Relaxed crystal structures

Bi5Nb3O15 (Pnc2), relaxed in r2SCAN+rVV10:
{"group": "Pnc2", "cell": {"a": 21.428, "b": 5.459, "c": 5.53}, "sites": [["Bi", "2a", 0, 0, 0], ["Bi", "4c", 0.257, 0.0097, 0.0581], ["Bi", "4c", 0.3765, 0.5206, 0.0155], ["Nb", "2b", 0.5, 0, 0.0751], ["Nb", "4c", 0.1093, 0.0004, 0.5808], ["O", "2a", 0, 0, 0.6177], ["O", "4c", 0.0904, 0.771, 0.8681], ["O", "4c", 0.0885, 0.2445, 0.853], ["O", "4c", 0.1919, 0.0082, 0.5864], ["O", "4c", 0.3063, 0.7496, 0.3251], ["O", "4c", 0.3084, 0.2444, 0.3134], ["O", "4c", 0.4117, 0.5922, 0.6356], ["O", "4c", 0.4804, 0.2458, 0.3635]]}

BiSb3Te6 (R3m), relaxed in r2SCAN+rVV10:
{"group": "R3m", "cell": {"a": 4.31, "c": 62.267}, "sites": [["Bi", "3a", 0, 0, 0], ["Sb", "3a", 0, 0, 0.1034], ["Sb", "3a", 0, 0, 0.4999], ["Sb", "3a", 0, 0, 0.6017], ["Te", "3a", 0, 0, 0.1937], ["Te", "3a", 0, 0, 0.2999], ["Te", "3a", 0, 0, 0.4097], ["Te", "3a", 0, 0, 0.6949], ["Te", "3a", 0, 0, 0.8017], ["Te", "3a", 0, 0, 0.9081]]}

SiTe (Cmc21), relaxed in r2SCAN+rVV10:
{"group": "Cmc2_1", "cell": {"a": 3.839, "b": 14.692, "c": 4.066}, "sites": [["Si", "4a", 0, 0.0414, 0], ["Te", "4a", 0, 0.3496, 0.3936]]}

SiTe (P-3m1), relaxed in r2SCAN+rVV10:
{"group": "P-3m1", "cell": {"a": 3.861, "c": 15.983}, "sites": [["Te", "2d", "1/3", "2/3", 0.1093], ["Si", "2d", "2/3", "1/3", 0.2016], ["Si", "2c", 0, 0, 0.2972], ["Te", "2d", "1/3", "2/3", 0.3896]]}
